Relaxed structures: P-3m1 BaMg2Sb2(0001) on F-43m ZnTe(111)B

3 cells of BaMg2Sb2(0001) on 4 of ZnTe(111)B, with [01-10] along [10-1]; the film is strained by +4.0% and +4.0% in the plane and −2.5% along its normal. The learned potential PET-MAD placed the film on the substrate, for up to three pairs of terminations. DFT then relaxed up to 6 Å on each side of the interface, with the rest of the substrate held and the rest of the film rigid, and the same atoms of each slab alone.

The interface (9 Ba, 18 Mg, 18 Sb, 28 Te and 28 Zn atoms), relaxed in r2SCAN+rVV10:
101
Lattice="8.606 0 0 -4.303 7.453 0 0 0 64" pbc="T T F"
Te 6.228 3.832 7.377
Zn 6.445 3.729 9.767
Zn 2.162 3.821 11.009
Zn 0.097 7.396 11.003
Zn 4.229 7.4 11.014
Te 2.164 1.238 11.231
Te 6.462 1.397 11.241
Te -0.132 4.882 11.234
Te 4.439 4.893 11.273
Zn 6.456 1.25 13.935
Zn -0.005 4.965 13.931
Zn 4.31 4.966 13.948
Zn 2.154 1.243 13.962
Te 0 2.484 14.783
Te 4.303 2.484 14.783
Te -2.151 6.211 14.783
Te 2.152 6.211 14.783
Zn 0 2.484 17.418
Zn 4.303 2.484 17.418
Zn -2.151 6.211 17.418
Zn 2.152 6.211 17.418
Te 0 0 18.297
Te 4.303 0 18.297
Te -2.151 3.726 18.297
Te 2.151 3.726 18.297
Zn 0 0 20.932
Zn 4.303 0 20.932
Zn -2.151 3.726 20.932
Zn 2.151 3.726 20.932
Te 2.152 1.242 21.81
Te 6.455 1.242 21.81
Te 0 4.969 21.81
Te 4.303 4.969 21.81
Zn 2.152 1.242 24.445
Zn 6.455 1.242 24.445
Zn 0 4.969 24.445
Zn 4.303 4.969 24.445
Te 0 2.484 25.323
Te 4.303 2.484 25.323
Te -2.151 6.211 25.323
Te 2.152 6.211 25.323
Zn 0.016 2.469 27.963
Zn 4.299 2.484 27.955
Zn -2.18 6.199 27.964
Zn 2.151 6.24 27.964
Te 8.605 0 28.813
Te 2.147 3.754 28.848
Te -2.13 3.712 28.855
Te -0.026 7.437 28.855
Zn 4.284 0.613 31.399
Zn 2.699 3.42 31.385
Zn 5.924 3.406 31.398
Zn 4.304 7.447 31.429
Te 2.054 1.227 32.543
Te 6.514 1.165 32.534
Te 4.327 5.052 32.541
Mg 5.734 0.058 35.287
Mg 1.484 2.447 35.289
Mg 5.678 4.931 35.29
Sb -0.003 4.966 35.611
Sb 4.301 7.448 35.937
Sb 4.299 2.481 36.024
Ba -1.426 2.501 38.053
Ba 2.84 4.965 38.056
Ba -1.427 7.427 38.055
Sb 1.431 2.481 40.167
Sb 5.734 4.966 40.167
Sb 1.431 7.45 40.167
Mg 4.299 2.48 41.003
Mg -0.004 4.965 41.003
Mg 4.299 7.449 41.003
Mg 1.429 2.48 43.039
Mg 5.732 4.964 43.039
Mg 1.429 7.448 43.039
Sb 4.298 2.481 43.874
Sb -0.005 4.966 43.874
Sb 4.298 7.45 43.874
Ba 7.168 2.481 45.992
Ba 2.865 4.965 45.992
Ba -1.438 7.449 45.992
Sb 1.431 2.481 48.108
Sb 5.734 4.966 48.108
Sb 1.431 7.45 48.108
Mg 4.299 2.48 48.944
Mg -0.004 4.965 48.944
Mg 4.299 7.449 48.944
Mg 1.429 2.48 50.98
Mg 5.732 4.964 50.98
Mg 1.429 7.448 50.98
Sb 4.298 2.481 51.816
Sb -0.005 4.966 51.816
Sb 4.298 7.45 51.816
Ba 2.865 0 53.916
Ba 7.168 2.484 53.916
Ba 2.865 4.968 53.916
Sb 1.425 2.48 56.149
Sb 5.728 4.964 56.149
Sb 1.425 7.449 56.149
Mg 4.293 2.481 56.594
Mg -0.01 4.965 56.594
Mg 4.293 7.45 56.594

The strained slab of P-3m1 BaMg2Sb2(0001) alone (9 Ba, 18 Mg and 18 Sb atoms), relaxed in r2SCAN+rVV10:
45
Lattice="8.606 0 0 -4.303 7.453 0 0 0 34.56" pbc="T T F"
Mg 1.421 2.478 6.645
Mg 5.724 4.963 6.645
Mg 1.421 7.447 6.645
Sb 4.29 2.48 7.121
Sb -0.012 4.965 7.121
Sb 4.291 7.449 7.121
Ba 7.159 2.479 9.343
Ba 2.856 4.964 9.344
Ba -1.447 7.448 9.344
Sb 1.422 2.481 11.452
Sb 5.725 4.965 11.452
Sb 1.422 7.449 11.452
Mg 4.29 2.48 12.287
Mg -0.013 4.964 12.287
Mg 4.29 7.448 12.287
Mg 1.42 2.479 14.323
Mg 5.723 4.963 14.323
Mg 1.42 7.447 14.323
Sb 4.288 2.481 15.159
Sb -0.014 4.965 15.159
Sb 4.289 7.449 15.159
Ba 7.159 2.48 17.277
Ba 2.856 4.964 17.277
Ba -1.447 7.449 17.277
Sb 1.422 2.481 19.393
Sb 5.725 4.965 19.393
Sb 1.422 7.449 19.393
Mg 4.29 2.48 20.229
Mg -0.013 4.964 20.229
Mg 4.29 7.448 20.229
Mg 1.42 2.479 22.265
Mg 5.723 4.963 22.265
Mg 1.42 7.447 22.265
Sb 4.288 2.481 23.1
Sb -0.014 4.965 23.1
Sb 4.289 7.449 23.1
Ba 7.159 2.483 25.201
Ba 2.856 4.968 25.201
Ba -1.448 7.452 25.201
Sb 1.416 2.479 27.433
Sb 5.719 4.964 27.433
Sb 1.416 7.448 27.433
Mg 4.283 2.48 27.879
Mg -0.02 4.965 27.879
Mg 4.283 7.449 27.879
